Relaxed crystal structures

CsAgTe (R3m), relaxed in r2SCAN+rVV10:
{"group": "R3m", "cell": {"a": 4.79, "c": 17.58}, "sites": [["Cs", "3a", 0, 0, 0], ["Ag", "3a", 0, 0, 0.1904], ["Te", "3a", 0, 0, 0.5099]]}

Cs4Ag2Te3 (Pm), relaxed in r2SCAN+rVV10:
{"group": "Pm", "cell": {"a": 8.175, "b": 4.961, "c": 10.792, "beta": 104.14}, "sites": [["Cs", "1a", 0.088, 0, 0.263], ["Cs", "1b", 0.5691, 0.5, 0.2751], ["Cs", "1a", 0.8975, 0, 0.7462], ["Cs", "1b", 0.4179, 0.5, 0.7396], ["Ag", "1a", 0.3204, 0, 0.0031], ["Ag", "1b", 0.8179, 0.5, 0.0094], ["Te", "1a", 0.6619, 0, 0.0137], ["Te", "1b", 0.1549, 0.5, -0.0014], ["Te", "1a", 0.4902, 0, 0.5064]]}

CsSmHgTe3 (Cmcm), relaxed in r2SCAN+rVV10:
{"group": "Cmcm", "cell": {"a": 4.537, "b": 16.711, "c": 11.876}, "sites": [["Cs", "4c", 0, 0.7496, 0.25], ["Sm", "4a", 0, 0, 0], ["Hg", "4c", 0, 0.4562, 0.25], ["Te", "8f", 0, 0.372, 0.0465], ["Te", "4c", 0, 0.0655, 0.25]]}
